Relaxed surfaces of NiGa2O4 (Imma)

Miller indices refer to the conventional cell with roughly a = 5.9 Å, b = 5.8 Å, c = 8.2 Å. A slab's termination, or an adsorbate's site, needn't be the most stable one. Unless it was free, the lattice is the bulk crystal's, which may come from another functional.

A (110) slab with NH3 added as an adsorbate (Ga16H3NNi8O32), relaxed in r2SCAN with the first 29 atoms held:
60
Lattice="8.2437 0 0 0 8.2658 0 0 0 22.2439" pbc="T T F"
Ga 0.3 3.392 6.451
O 8.066 1.678 6.575
O 6.686 3.821 6.589
O 0.231 5.989 6.648
O 4.272 1.963 6.667
O 2.036 8.034 6.729
Ga 6.109 1.73 6.85
O 1.986 3.927 6.799
Ni 4.037 3.878 6.77
O 3.904 5.75 6.767
Ni 0.029 8 6.794
Ga 2.131 6.176 6.866
O 6.304 8.138 6.915
Ga 3.176 0.822 7.709
Ga 7.267 5.152 7.789
Ni 0 1.846 8.839
O 6.191 1.786 8.778
Ga 2.061 3.913 8.839
O 4.016 3.944 8.809
O 2.069 5.919 8.778
Ni 4.122 5.979 8.839
Ga 6.183 8.046 8.839
O 8.138 8.077 8.809
O 2.053 1.906 8.9
O 0.106 3.882 8.869
O 6.175 6.039 8.9
O 4.228 8.015 8.869
Ga 5.089 2.857 9.872
Ga 0.968 6.99 9.872
O 2.025 3.811 10.838
O 0.083 1.836 10.888
Ga 2.038 1.81 10.943
O 4.037 1.797 10.932
O 6.179 3.971 10.896
O 4.231 5.979 10.943
Ga 6.192 5.967 10.912
O 6.187 7.949 10.872
O 2.097 8.035 10.9
Ni 4.135 8.053 10.887
Ni 8.236 3.876 10.985
O 8.149 5.924 10.97
Ga 3.13 4.756 11.926
Ga 7.294 0.763 12.055
O 2.181 1.648 12.835
Ga 6.218 3.708 12.821
Ga 2.009 8.037 12.832
Ni 4.149 1.826 12.938
O 6.104 5.891 12.933
O 6.151 1.845 13.017
O 8.004 4.088 13.021
Ni 8.159 5.969 12.989
O 4.302 3.857 13.111
O 2.489 6.05 13.142
O 0.153 7.889 13.085
O 3.974 8.139 13.134
Ga 4.436 6.442 13.466
H 4.144 4.695 15.03
N 4.327 5.657 15.337
H 5.167 5.684 15.901
H 3.535 5.99 15.872

A (110) slab with NH3 added as an adsorbate (Ga16H3NNi8O32), relaxed in r2SCAN with the first 29 atoms held:
60
Lattice="8.2437 0 0 0 8.2658 0 0 0 22.2439" pbc="T T F"
Ga 0.3 3.392 6.451
O 8.066 1.678 6.575
O 6.686 3.821 6.589
O 0.231 5.989 6.648
O 4.272 1.963 6.667
O 2.036 8.034 6.729
Ga 6.109 1.73 6.85
O 1.986 3.927 6.799
Ni 4.037 3.878 6.77
O 3.904 5.75 6.767
Ni 0.029 8 6.794
Ga 2.131 6.176 6.866
O 6.304 8.138 6.915
Ga 3.176 0.822 7.709
Ga 7.267 5.152 7.789
Ni 0 1.846 8.839
O 6.191 1.786 8.778
Ga 2.061 3.913 8.839
O 4.016 3.944 8.809
O 2.069 5.919 8.778
Ni 4.122 5.979 8.839
Ga 6.183 8.046 8.839
O 8.138 8.077 8.809
O 2.053 1.906 8.9
O 0.106 3.882 8.869
O 6.175 6.039 8.9
O 4.228 8.015 8.869
Ga 5.089 2.857 9.872
Ga 0.968 6.99 9.872
O 2.007 3.796 10.818
O 0.074 1.825 10.868
Ga 2.022 1.799 10.927
O 4.028 1.799 10.918
O 6.175 3.977 10.885
Ga 6.257 5.954 10.911
O 6.175 7.935 10.873
O 2.102 8.033 10.908
Ni 4.127 8.08 10.862
Ni 8.225 3.871 10.983
O 8.176 5.929 10.991
O 4.243 5.983 11.08
Ga 3.054 4.641 12.008
Ga 7.296 0.766 12.056
O 2.173 1.694 12.815
Ga 6.213 3.697 12.83
Ni 4.145 1.825 12.934
Ga 1.984 8.085 12.854
O 6.133 1.828 12.996
O 8.008 4.013 12.976
O 6.139 5.862 12.975
O 4.312 3.825 13.091
Ni 8.191 5.937 13.139
Ga 4.429 6.444 13.099
O 0.156 7.92 13.082
O 2.52 6.006 13.183
O 3.92 8.155 13.168
N 0.291 5.745 15.158
H 1.303 5.707 15.221
H 8.181 4.836 15.432
H 8.187 6.457 15.787
